Relaxed structures from a DFT study of the I2 stacking fault on (0001) in a random wurtzite Ga0.25In0.75N alloy

They can include metastable forms and reference structures, such as a clean host or a free molecule. Learned potentials proposed many of the starting structures, and made any amorphous part.

The alloy (18 Ga, 54 In and 72 N atoms), relaxed in r2SCAN:
144
Lattice="10.3621 -5.9825 0 0 11.9651 0 -1.727 -0.9971 16.7919" pbc="T T T"
In 8.567 -2.931 0.283
In 10.287 0.04 0.273
In 0.068 0.062 0.327
In 1.735 2.96 0.311
In 8.641 2.974 0.332
In 3.47 5.99 0.311
In 1.813 9.015 0.338
Ga 5.136 -2.935 0.385
Ga 3.539 -0.048 0.422
Ga 6.833 -0.029 0.357
In 5.205 2.891 0.442
In 6.891 5.982 0.381
N 6.771 0.063 2.338
N 8.6 -2.981 2.44
N 5.025 -2.943 2.375
N 3.604 -0.056 2.419
N 3.446 5.937 2.439
N -0.027 6.037 2.443
N 0.054 0.064 2.482
N 1.771 2.981 2.453
N 8.527 3.081 2.503
N 6.866 5.816 2.544
N 1.872 9.081 2.519
N 5.287 2.88 2.621
In 6.815 -1.96 3.076
Ga 3.499 -1.918 3.127
Ga 5.184 0.948 3.116
In 8.533 1.014 3.121
In 5.143 6.993 3.146
In 0.011 9.996 3.132
In 8.603 -5.013 3.169
In 1.859 0.983 3.199
Ga 6.881 3.941 3.175
In 0.021 3.982 3.154
In 3.498 3.969 3.242
In 1.764 7.013 3.169
N 3.484 -1.808 5.139
N 5.083 0.913 5.097
N 6.86 3.953 5.136
N 6.886 -2.026 5.213
N 8.606 -5.007 5.319
N 8.622 0.928 5.266
N 0.148 3.878 5.311
N 1.877 6.93 5.326
N 5.02 6.922 5.293
N 0.031 9.982 5.268
N 1.91 1.107 5.385
N 3.351 4.073 5.421
In 0.075 0.049 5.947
Ga 3.513 0.041 5.885
In 5.131 2.918 5.911
In 8.623 2.983 5.899
In 0.066 5.948 5.941
In 1.808 9.002 5.921
In 5.142 -3.002 5.971
In 8.645 -2.967 5.965
In 6.83 -0.031 5.979
Ga 1.775 3.018 5.985
In 6.818 5.944 5.961
Ga 3.456 5.979 5.988
N 3.619 0.048 7.886
N 1.714 3.04 7.951
N 8.614 2.968 8.031
N 3.594 6.064 7.96
N 5.31 -3.091 8.147
N 8.492 -2.869 8.114
N -0.019 0.03 8.09
N 5.203 2.792 8.085
N 0.014 6.014 8.07
N 6.744 5.995 8.133
N 1.771 8.998 8.078
N 6.78 -0.108 8.153
In 8.549 -4.936 8.719
In 3.548 -1.961 8.709
Ga 5.195 0.929 8.709
In 1.808 1.01 8.655
In 3.502 4.015 8.675
Ga 5.159 6.975 8.743
Ga 6.86 -2.008 8.756
In 8.594 0.963 8.782
In 6.892 3.943 8.798
In -0.033 4.013 8.785
In 1.793 6.962 8.776
In -0.02 9.96 8.776
N 6.871 -1.981 10.706
N 5.199 0.969 10.682
N 5.027 6.889 10.742
N 8.581 -4.942 10.85
N 3.42 -2.002 10.839
N 1.705 1.033 10.816
N 3.481 4.122 10.848
N 8.782 1.06 10.943
N -0.124 9.892 10.942
N 7.074 3.881 10.957
N -0.05 4.168 10.954
N 1.728 6.818 10.957
In 5.173 -3.028 11.507
In -0.056 0.005 11.548
In 3.458 0.013 11.53
In 6.965 0.005 11.525
In 5.199 2.966 11.487
In 1.718 3.069 11.524
Ga 3.437 5.971 11.5
In 6.858 5.962 11.532
In 1.699 8.914 11.536
In 8.572 -2.943 11.582
Ga 8.68 2.921 11.592
Ga 0.005 6.034 11.573
N 3.494 5.99 13.47
N 8.667 2.827 13.572
N 5.221 2.932 13.634
N -0.099 6.057 13.554
N 5.306 -2.887 13.674
N 7.074 -0.099 13.71
N 3.458 0.013 13.666
N -0.182 0.1 13.71
N 1.679 2.993 13.666
N 6.991 6.055 13.695
N 1.754 9.014 13.67
N 8.449 -3.037 13.757
Ga 8.567 -4.931 14.329
Ga 8.666 0.979 14.267
In -0.103 4.015 14.277
In 3.474 3.976 14.291
In 6.976 3.977 14.283
In 1.732 6.967 14.279
In -0.023 9.991 14.345
In 3.494 -1.988 14.434
Ga 6.894 -1.973 14.367
In 5.266 0.92 14.374
In 1.681 0.973 14.39
In 5.18 7.024 14.353
N 8.583 -4.932 16.293
N -1.665 7.039 16.265
N 6.721 -1.891 16.359
N 3.467 3.9 16.442
N -0.029 4.002 16.422
N 6.94 4.01 16.44
N 1.878 7.047 16.445
N 0.179 -1.894 16.513
N 5.194 0.819 16.519
N 4.994 7.056 16.529
N 3.456 -2.011 16.615
N 1.753 0.804 16.553

The alloy (18 Ga, 54 In and 72 N atoms), relaxed in r2SCAN:
144
Lattice="10.3621 -5.9825 0 0 11.9651 0 0 1.9942 16.7907" pbc="T T T"
In 8.604 -2.968 0.313
In 10.253 0.068 0.271
In 1.76 3.019 0.327
Ga 8.578 2.973 0.326
In 3.486 5.931 0.341
In 10.328 6.007 0.345
In 1.664 8.966 0.293
In 5.18 8.976 0.309
In 3.555 0.056 0.411
Ga 6.885 0.055 0.369
Ga 5.28 2.947 0.419
In 6.94 5.881 0.439
N 8.509 3.062 2.315
N 6.772 0.047 2.363
N 10.306 0.008 2.431
N 5.341 2.934 2.417
N 5.168 8.922 2.437
N 8.589 -3.153 2.49
N 1.769 3.034 2.483
N 3.507 5.958 2.477
N 10.243 6.086 2.512
N 1.704 8.996 2.462
N 3.612 0.106 2.577
N 7.016 5.873 2.616
In 6.87 -1.983 3.132
In 8.543 1.046 3.08
Ga 5.244 1.072 3.137
Ga 6.919 3.943 3.108
In 10.269 4.009 3.109
In 10.32 -2.027 3.154
In 1.736 1.011 3.152
In 3.583 3.953 3.197
In 1.74 6.945 3.158
Ga 8.602 6.945 3.167
In 5.228 6.957 3.25
In 3.489 9.991 3.182
N 5.222 1.185 5.148
N 6.814 3.907 5.091
N 8.584 6.957 5.129
N 8.614 0.97 5.216
N 6.748 -2.051 5.284
N 10.332 -2.016 5.306
N 1.759 1.007 5.285
N 10.35 3.924 5.257
N 1.873 6.864 5.314
N 3.604 9.92 5.337
N 3.638 4.094 5.383
N 5.079 7.066 5.426
In 3.541 0.029 5.925
In 1.799 3.043 5.949
Ga 5.244 3.034 5.886
In 6.861 5.912 5.904
In 10.345 5.977 5.898
In 1.79 8.937 5.94
In 8.545 -3.023 5.964
In 6.874 -0.012 5.976
In 8.561 2.965 5.975
In 0.008 6.003 5.965
Ga 3.502 6.007 5.983
Ga 5.185 8.973 5.991
N 5.345 3.042 7.888
N 3.44 6.033 7.949
N 10.34 5.959 8.029
N 5.322 9.058 7.963
N 8.474 -2.978 8.135
N 3.498 0.024 8.086
N 10.218 0.12 8.112
N 8.506 2.883 8.147
N 1.709 3.024 8.092
N 6.93 5.783 8.075
N 1.738 9.007 8.07
N 7.037 -0.101 8.155
Ga 6.888 -2.003 8.749
In 10.279 -1.944 8.725
In 5.275 1.033 8.713
Ga 6.923 3.924 8.704
In 3.535 4.006 8.656
In 5.23 7.006 8.667
In 1.704 0.988 8.777
Ga 8.59 0.985 8.755
In 10.316 3.954 8.78
In 8.616 6.931 8.793
In 1.692 7.005 8.783
In 3.517 9.951 8.782
N 8.606 1.014 10.703
N 6.929 3.971 10.673
N 6.762 -2.098 10.75
N 5.15 0.997 10.849
N 3.436 4.041 10.818
N 5.212 7.116 10.836
N 10.319 -1.95 10.856
N 1.598 0.924 10.948
N 8.796 6.862 10.946
N 0.129 10.033 10.938
N 1.669 7.164 10.952
N 3.447 9.806 10.97
In 8.608 -3.031 11.53
In 3.423 -0.057 11.531
In 6.911 -0.043 11.484
In 5.192 3.024 11.523
In 8.675 2.997 11.534
In 6.92 5.962 11.496
In 3.447 6.083 11.522
Ga 5.163 8.953 11.504
In 10.299 0.048 11.593
In 1.685 3.005 11.558
Ga 1.704 9.027 11.574
Ga 0.035 11.891 11.587
N 5.218 8.969 13.478
N 7.055 0.07 13.648
N 6.935 5.931 13.638
N 1.565 9.055 13.555
N 0.019 11.791 13.562
N 8.78 -2.967 13.692
N 3.48 0.041 13.672
N 8.752 2.883 13.722
N 5.202 3.04 13.658
N 1.595 3.11 13.727
N 3.409 6.044 13.658
N 10.178 -0.056 13.772
In 3.422 9.939 14.231
In 6.959 -1.996 14.292
Ga 10.326 -1.951 14.345
In 1.688 1.018 14.32
In 5.253 1.017 14.346
Ga 10.323 3.974 14.282
In 8.701 6.931 14.319
In 1.612 7.023 14.288
Ga 8.615 1.001 14.377
In 6.983 3.943 14.44
In 3.446 4.034 14.385
In 5.209 6.969 14.35
N 0 4.02 16.316
N 10.19 4.092 16.299
N 8.447 1.082 16.378
N 1.67 7.036 16.431
N 3.435 9.942 16.385
N 6.896 9.874 16.436
N 1.775 1.057 16.487
N 5.329 1.077 16.5
N 3.637 4.095 16.545
N 5.224 6.788 16.522
N 8.65 6.809 16.478
N 6.923 3.972 16.611

The alloy (18 Ga, 54 In and 72 N atoms), relaxed in r2SCAN:
144
Lattice="10.3621 -5.9825 0 0 11.9651 0 1.727 -0.9971 16.7833" pbc="T T T"
Ga 8.606 -2.908 0.311
Ga 10.259 0.006 0.284
In 1.622 3.032 0.322
In 5.229 2.957 0.344
In 6.942 5.997 0.312
In 1.678 8.944 0.315
In 10.332 -5.946 0.359
In 5.275 -2.941 0.408
Ga 7.015 -0.053 0.4
In 3.512 0.022 0.369
In 8.697 2.885 0.404
In 3.411 5.984 0.364
N 8.493 -2.919 2.319
N 10.198 0.099 2.279
N 7.07 -0.059 2.401
N 6.906 5.947 2.44
N 3.505 0.041 2.52
N 1.669 2.991 2.475
N 5.242 2.976 2.482
N 10.311 5.831 2.527
N 3.436 6.013 2.52
N 1.595 9.057 2.49
N 5.333 -2.884 2.573
N 8.747 2.887 2.589
In 8.6 -4.944 3.132
Ga 6.966 -1.912 3.125
In 10.261 -1.924 3.056
Ga 8.632 0.964 3.102
In 1.612 6.99 3.11
In 3.448 9.971 3.146
In 1.689 0.957 3.183
In 5.32 0.968 3.2
In 3.473 3.95 3.175
In 6.967 3.978 3.243
Ga 10.327 3.951 3.164
In 5.228 7.007 3.197
N 6.946 -1.803 5.14
N 8.534 0.922 5.087
N 10.31 3.958 5.128
N 10.334 -2.013 5.197
N 3.479 -1.992 5.281
N 1.696 0.97 5.331
N 3.602 3.871 5.328
N 1.704 6.912 5.258
N 5.335 6.932 5.349
N 8.474 6.932 5.283
N 5.366 1.103 5.387
N 6.809 4.077 5.422
In 5.266 -2.957 5.925
In 3.53 0.044 5.95
Ga 6.969 0.044 5.887
In 8.585 2.922 5.912
In 3.514 5.949 5.932
In 1.706 8.964 5.903
In 8.6 -2.996 5.972
In 10.278 -0.026 5.976
In 1.726 3.016 5.954
Ga 5.233 3.016 5.988
In 10.265 5.945 5.961
Ga 6.914 5.983 5.993
N 7.072 0.049 7.891
N 5.173 3.04 7.955
N 7.052 6.066 7.965
N 1.705 8.947 8.035
N 8.765 -3.091 8.149
N 5.225 -2.963 8.086
N 10.232 -0.11 8.148
N 3.437 0.026 8.095
N 8.656 2.791 8.085
N 1.58 3.113 8.1
N 3.466 6.017 8.062
N 10.197 5.991 8.133
In 7.003 -1.961 8.715
Ga 8.65 0.928 8.708
In 1.642 1.048 8.709
In 5.259 1.011 8.662
In 6.958 4.018 8.679
Ga 8.617 6.975 8.746
Ga 10.318 -2.009 8.753
In 10.345 3.938 8.799
In 3.415 4.013 8.768
In 1.683 6.939 8.781
In 5.245 6.962 8.773
In 3.431 9.957 8.786
N 10.341 -1.987 10.7
N 8.658 0.966 10.679
N 8.492 6.89 10.744
N 6.881 -2 10.849
N 1.673 1.043 10.839
N 5.149 1.043 10.829
N 6.938 4.131 10.854
N 3.392 4.173 10.933
N 1.867 7.027 10.939
N 10.526 3.865 10.956
N 5.181 6.819 10.958
N 3.324 9.886 10.96
In 8.646 -3.024 11.498
In 6.911 0.026 11.519
In 10.415 -0.01 11.532
In 8.647 2.96 11.49
In 5.158 3.095 11.513
In 10.326 5.947 11.522
Ga 6.897 5.985 11.5
In 5.157 8.913 11.541
In 3.383 0.006 11.555
In 1.673 3.034 11.595
Ga 3.455 6.027 11.57
Ga 1.762 8.877 11.593
N 6.966 6.032 13.473
N 3.351 6.052 13.548
N 8.649 2.922 13.637
N 1.738 8.752 13.572
N 10.478 -5.957 13.679
N 5.218 -2.937 13.683
N 8.802 -2.879 13.664
N 10.512 -0.139 13.717
N 6.904 0.05 13.654
N 3.25 0.101 13.727
N 5.105 3.06 13.653
N 1.563 2.922 13.77
In 8.703 -4.935 14.314
In 5.11 1.03 14.319
In 10.425 3.933 14.281
In 3.327 4.041 14.338
In 6.917 4.013 14.266
Ga 1.736 6.9 14.281
In 5.177 6.973 14.277
In 3.395 9.973 14.299
In 6.989 -1.961 14.376
Ga 10.391 -2.007 14.414
In 8.727 0.912 14.392
Ga 1.636 1.04 14.377
N 1.734 6.813 16.281
N 11.904 -4.898 16.382
N 3.461 -1.973 16.45
N 10.358 -1.996 16.438
N 10.382 3.895 16.432
N 6.901 3.996 16.414
N 8.772 -4.901 16.465
N 7.096 -1.895 16.538
N 8.685 0.802 16.547
N 5.137 1.046 16.459
N 3.273 4.1 16.506
N 5.242 7.017 16.45

The alloy (18 Ga, 54 In and 72 N atoms), relaxed in r2SCAN:
144
Lattice="10.3621 -5.9825 0 0 11.9651 0 0 -1.9942 16.7873" pbc="T T T"
In 8.626 -4.942 0.278
In 10.282 -1.976 0.257
In 1.756 0.982 0.318
Ga 8.551 0.951 0.321
In 10.3 3.873 0.324
In 3.497 3.973 0.337
In 1.663 6.98 0.289
In 3.531 -1.962 0.362
Ga 6.895 -1.864 0.368
Ga 5.27 0.968 0.402
In 6.925 3.921 0.377
In 5.213 7.099 0.4
N 8.621 -4.987 2.426
N 10.342 -2.016 2.413
N 6.8 -1.864 2.375
N 5.312 0.964 2.38
N 8.493 1.027 2.355
N 1.715 6.96 2.441
N 3.584 -2.036 2.528
N 1.744 0.926 2.476
N 10.217 3.829 2.488
N 7.018 3.919 2.532
N 3.505 4.003 2.483
N 5.221 7.212 2.561
Ga 6.889 0.011 3.047
In 10.321 -6.066 3.142
In 8.541 -2.955 3.089
In 10.276 0.015 3.095
Ga 8.59 2.906 3.107
In 1.746 8.978 3.131
Ga 5.235 -2.869 3.164
In 3.56 0.011 3.195
In 1.737 2.97 3.158
In 5.223 2.96 3.223
In 3.507 6.035 3.18
In 6.889 5.974 3.174
N 6.81 -0.052 5.05
N 8.589 2.924 5.084
N 8.613 -3.022 5.227
N 5.229 -2.789 5.171
N 10.358 -0.061 5.25
N 10.331 -6.024 5.302
N 1.868 2.883 5.319
N 3.61 5.943 5.341
N 6.758 5.904 5.317
N 1.768 8.99 5.271
N 3.631 0.126 5.385
N 5.075 3.072 5.412
In 8.554 -1.014 5.949
Ga 5.245 -0.932 5.876
In 6.857 1.931 5.914
In 10.356 1.987 5.894
In 1.795 4.954 5.945
In 3.544 8.015 5.939
In 6.876 -4.01 5.978
In 1.805 -0.946 5.956
In 0.007 2.002 5.961
Ga 3.498 2.03 5.993
In 8.554 4.913 5.959
Ga 5.182 4.977 5.998
N 5.347 -0.937 7.88
N 3.441 2.05 7.958
N 10.34 1.972 8.028
N 5.317 5.065 7.97
N 10.222 -3.875 8.109
N 8.505 -1.104 8.13
N 1.71 -0.969 8.098
N 6.93 1.801 8.082
N 1.74 5.016 8.074
N 8.476 4.988 8.133
N 3.495 8.001 8.093
N 7.038 -4.093 8.154
In 10.277 -5.937 8.728
In 5.277 -2.952 8.699
Ga 8.593 -3.005 8.741
Ga 6.926 -0.063 8.698
In 3.534 0.019 8.655
In 5.229 3.02 8.684
Ga 6.889 5.972 8.741
In 10.315 -0.038 8.773
In 8.62 2.94 8.809
In 1.69 3.015 8.79
In 3.517 5.963 8.788
In 1.702 8.96 8.788
N 8.612 -2.98 10.689
N 6.929 -0.019 10.666
N 6.762 5.891 10.742
N 5.146 -2.996 10.83
N 3.429 0.047 10.816
N 10.316 -5.942 10.861
N 5.21 3.138 10.855
N 0.134 6.033 10.934
N 8.795 2.876 10.967
N 1.675 3.167 10.961
N 3.448 5.82 10.974
N 1.592 8.886 10.959
In 6.91 -4.018 11.479
In 5.189 -0.974 11.503
In 8.677 -1.001 11.516
In 6.915 1.968 11.497
In 3.452 2.083 11.533
Ga 5.17 4.986 11.508
In 8.592 4.96 11.535
In 3.429 7.921 11.538
In 10.298 -3.942 11.597
In 1.68 -0.996 11.557
Ga 1.713 5.032 11.579
Ga 0.03 7.882 11.597
N 5.239 5.042 13.482
N 7.055 -3.859 13.638
N 5.199 -0.964 13.628
N 10.354 1.773 13.578
N 6.918 1.943 13.642
N 1.585 5.049 13.564
N 8.749 -1.124 13.694
N 1.583 -0.916 13.726
N 3.437 2.025 13.677
N 8.743 5.048 13.699
N 3.486 8.027 13.679
N 10.185 -4.048 13.779
Ga 10.329 -5.952 14.336
Ga 10.313 -0.084 14.291
In 1.637 3.008 14.285
In 5.213 3.044 14.32
In 8.687 2.965 14.27
In 3.427 5.968 14.253
In 6.955 6.079 14.335
In 1.662 8.946 14.316
In 5.249 -2.956 14.383
Ga 8.625 -2.978 14.393
In 6.979 -0.065 14.392
In 3.448 -0.004 14.375
N 10.162 -0.141 16.303
N 0.029 0.003 16.292
N 8.486 -2.905 16.411
N 1.73 2.96 16.42
N 8.617 2.992 16.41
N 3.433 5.995 16.403
N 6.912 -5.719 16.495
N 5.306 -2.887 16.546
N 3.65 -0.107 16.535
N 6.906 -0.141 16.544
N 5.238 3.069 16.479
N 1.704 8.905 16.47

The alloy (18 Ga, 54 In and 72 N atoms), relaxed in r2SCAN:
144
Lattice="10.3621 -5.9825 0 0 11.9651 0 1.727 0.9971 16.788" pbc="T T T"
In 8.644 -4.949 0.338
In 3.515 -1.977 0.309
In 10.277 -1.966 0.251
In 1.709 0.964 0.327
Ga 8.563 0.982 0.311
In 3.485 3.94 0.349
In 1.67 6.987 0.281
Ga 6.936 -1.835 0.363
Ga 5.271 0.957 0.401
In 6.925 3.925 0.386
In 10.295 3.909 0.371
In 5.224 7.04 0.352
N 8.533 1.109 2.335
N 10.334 -1.991 2.404
N 6.961 -1.763 2.358
N 5.308 0.953 2.382
N 1.72 6.979 2.433
N 1.568 0.867 2.492
N 3.479 3.916 2.504
N 7.037 3.941 2.539
N 8.747 6.92 2.501
N 5.244 6.997 2.49
N 3.463 9.948 2.462
N 10.203 4.009 2.555
In 8.592 -2.982 3.127
In 3.476 0.022 3.086
In 10.276 0.04 3.077
Ga 6.95 0.104 3.064
Ga 8.61 2.965 3.13
Ga 10.309 5.922 3.142
In 5.278 9.045 3.144
In 1.67 2.931 3.15
In 5.265 2.954 3.219
In 3.478 5.964 3.165
In 6.963 5.967 3.25
In 1.677 8.995 3.152
N 6.936 0.189 5.097
N 8.537 2.906 5.11
N 10.305 5.938 5.114
N 3.493 0.028 5.233
N 10.341 -0.029 5.217
N 8.468 -3.056 5.279
N 1.684 2.963 5.308
N 3.602 5.876 5.325
N 1.74 8.916 5.298
N 5.353 8.942 5.31
N 5.345 3.095 5.404
N 6.805 6.065 5.432
In 5.262 -0.955 5.917
Ga 6.96 2.033 5.88
In 8.584 4.91 5.925
In 3.55 7.949 5.947
In 1.723 10.978 5.892
In 10.261 -4.035 5.958
In 8.59 -1.007 5.953
In 3.511 2.043 5.961
In 10.296 1.968 5.972
In 1.735 5.003 5.965
Ga 5.227 5.012 5.996
Ga 6.911 7.975 5.994
N 7.071 2.039 7.882
N 5.17 5.036 7.961
N 7.046 8.062 7.966
N 1.708 10.953 8.026
N 10.197 -3.978 8.131
N 8.764 -1.097 8.135
N 5.22 -0.971 8.076
N 10.237 1.886 8.147
N 3.43 2.021 8.102
N 8.656 4.789 8.092
N 1.587 5.104 8.113
N 3.48 8.009 8.076
Ga 8.615 -2.994 8.74
In 7.003 0.03 8.704
Ga 10.317 -0.015 8.745
Ga 8.65 2.922 8.7
In 1.637 3.041 8.728
In 5.26 3.004 8.651
In 6.955 6.015 8.683
In 3.432 -0.013 8.791
In 10.347 5.937 8.801
In 3.42 6.007 8.789
In 1.689 8.94 8.766
In 5.25 8.96 8.793
N 8.488 -3.08 10.739
N 10.335 0.008 10.693
N 8.652 2.967 10.668
N 6.874 -0.009 10.835
N 5.156 3.033 10.813
N 1.677 3.032 10.86
N 6.936 6.129 10.856
N 1.863 9.026 10.929
N 3.321 -0.088 10.961
N 10.523 5.871 10.957
N 3.403 6.159 10.96
N 5.178 8.812 10.98
In 10.316 -4.014 11.535
In 5.156 -1.052 11.545
In 8.637 -1.03 11.49
In 6.913 2.015 11.508
In 10.406 1.993 11.513
In 8.646 4.958 11.489
In 5.176 5.069 11.528
Ga 6.903 7.977 11.512
In 3.404 1.998 11.555
In 1.664 5.032 11.596
Ga 3.438 8.023 11.579
Ga 1.753 10.875 11.591
N 6.979 8.029 13.488
N 8.786 -0.872 13.649
N 6.921 2.027 13.635
N 8.654 4.932 13.632
N 3.309 8.04 13.565
N 1.712 10.752 13.569
N 10.468 -3.925 13.696
N 5.213 -0.947 13.686
N 10.48 1.878 13.692
N 3.302 2.078 13.723
N 5.156 5.002 13.671
N 1.553 4.929 13.777
In 5.159 8.952 14.238
In 3.378 -0.027 14.302
Ga 1.687 3.024 14.336
In 3.367 5.998 14.288
In 6.937 6.015 14.299
In 10.413 5.961 14.28
Ga 1.68 8.905 14.294
In 8.694 -2.897 14.361
In 6.981 0.034 14.387
Ga 10.36 0.025 14.384
In 8.704 2.929 14.391
In 5.164 2.977 14.388
N 11.899 2.888 16.314
N 1.738 3.002 16.291
N 10.231 0.116 16.391
N 3.461 5.95 16.427
N 10.338 5.994 16.419
N 5.177 8.965 16.384
N 3.415 11.893 16.447
N 8.659 -2.729 16.535
N 8.627 2.855 16.544
N 6.949 6.005 16.45
N 7.042 0.092 16.553
N 5.35 2.848 16.554

The alloy (18 Ga, 54 In and 72 N atoms), relaxed in r2SCAN:
144
Lattice="10.3621 -5.9825 0 0 11.9651 0 -1.727 0.9971 16.7918" pbc="T T T"
In 10.281 -1.988 0.279
Ga 6.923 -1.892 0.307
Ga 8.594 0.939 0.257
In 1.764 1.001 0.342
In 1.677 6.999 0.298
In 8.591 6.993 0.314
In -0.031 9.87 0.291
In 3.518 -1.901 0.367
Ga 5.221 1.002 0.411
In 6.873 3.934 0.406
In 3.494 3.971 0.378
In 5.219 7.04 0.384
N 8.663 0.97 2.234
N 6.919 -1.975 2.271
N 5.072 1.119 2.41
N 0.015 3.906 2.443
N 1.78 7.003 2.447
N 0 9.914 2.443
N 3.502 -1.76 2.539
N 1.838 0.953 2.514
N 3.582 3.957 2.536
N 8.486 6.84 2.484
N 5.303 6.936 2.538
N 6.749 4.017 2.583
In 6.864 0.042 3.009
In 8.578 -3.053 3.117
In 5.202 -2.955 3.14
In 8.575 2.955 3.102
In 0.018 5.956 3.112
In 0.002 11.946 3.109
Ga 3.499 0.119 3.159
In 1.801 2.986 3.227
Ga 5.149 2.98 3.155
Ga 6.865 5.923 3.162
In 3.501 5.989 3.24
In 1.806 9.025 3.181
N 5.076 2.917 5.131
N 6.862 5.935 5.129
N 6.908 -0.036 5.16
N 3.49 0.201 5.171
N 8.596 -3.023 5.277
N 0.03 0.001 5.254
N 8.646 2.898 5.253
N 0.148 5.872 5.281
N 1.895 8.933 5.339
N 5.044 8.913 5.29
N 1.885 3.105 5.411
N 3.35 6.074 5.424
In 1.81 -0.961 5.937
In 8.652 -0.986 5.946
Ga 3.501 2.049 5.907
In 5.128 4.922 5.93
In 8.626 4.956 5.891
In 0.089 7.933 5.944
In 5.16 -1.002 5.954
In 0.054 2.03 5.95
In 6.838 1.954 5.956
Ga 1.769 5.019 5.988
In 6.827 7.923 5.969
Ga 3.471 7.981 5.995
N 3.609 2.049 7.901
N 1.709 5.045 7.954
N 8.611 4.956 8.026
N 3.597 8.064 7.966
N 5.314 -1.095 8.137
N 1.763 -0.971 8.091
N 8.493 -0.879 8.094
N 6.779 1.882 8.135
N -0.03 2.018 8.094
N 5.198 4.793 8.095
N 0.016 8.007 8.071
N 6.748 7.986 8.138
In 8.547 -2.938 8.728
In 3.548 0.033 8.701
Ga 6.866 -0.015 8.745
Ga 5.195 2.925 8.7
In 1.795 3.011 8.651
In 3.498 6.017 8.682
Ga 5.164 8.971 8.742
In 8.591 2.949 8.777
In 6.894 5.933 8.803
In -0.042 6.008 8.789
In 1.791 8.956 8.784
In -0.03 11.949 8.79
N 6.888 0.007 10.693
N 5.203 2.968 10.667
N 5.035 8.884 10.743
N 3.419 -0.006 10.833
N 1.7 3.036 10.813
N 8.584 -2.948 10.858
N 8.771 3.041 10.94
N 3.482 6.129 10.854
N 7.068 5.867 10.959
N -0.058 6.162 10.956
N 1.72 8.813 10.968
N -0.134 11.878 10.962
In 5.181 -1.026 11.484
In 3.461 2.017 11.504
In 6.948 1.99 11.52
In 5.189 4.956 11.49
In 1.717 5.076 11.521
In 6.866 7.948 11.536
Ga 3.438 7.98 11.506
In 1.703 10.91 11.543
In 8.576 -0.953 11.605
In -0.052 2 11.553
Ga 8.662 4.894 11.596
Ga -0.009 8.023 11.584
N 3.501 8.032 13.478
N 5.325 -0.873 13.641
N 3.47 2.033 13.632
N 8.625 4.772 13.576
N 5.191 4.926 13.636
N -0.128 8.04 13.571
N 7.018 -3.938 13.701
N 1.764 -0.943 13.685
N 7.02 1.872 13.698
N -0.154 2.088 13.72
N 1.692 5.019 13.659
N 8.468 -1.065 13.786
In 5.225 -2.91 14.32
Ga 8.598 2.913 14.276
In 6.95 5.948 14.288
In -0.089 6.001 14.31
In 3.474 6.022 14.289
In 1.707 8.97 14.281
In -0.064 11.953 14.295
Ga 8.593 -2.969 14.357
In 3.525 0.044 14.394
Ga 6.907 0.006 14.377
In 5.246 2.929 14.415
In 1.71 2.997 14.362
N 8.637 -3.009 16.329
N 8.465 2.863 16.274
N 6.781 0.071 16.373
N 3.479 6.031 16.429
N 6.867 5.955 16.437
N 1.727 9.022 16.447
N -0.02 11.938 16.437
N 5.174 -2.762 16.471
N 1.902 2.907 16.508
N 0.002 5.956 16.456
N 3.596 0.126 16.567
N 5.176 2.85 16.586
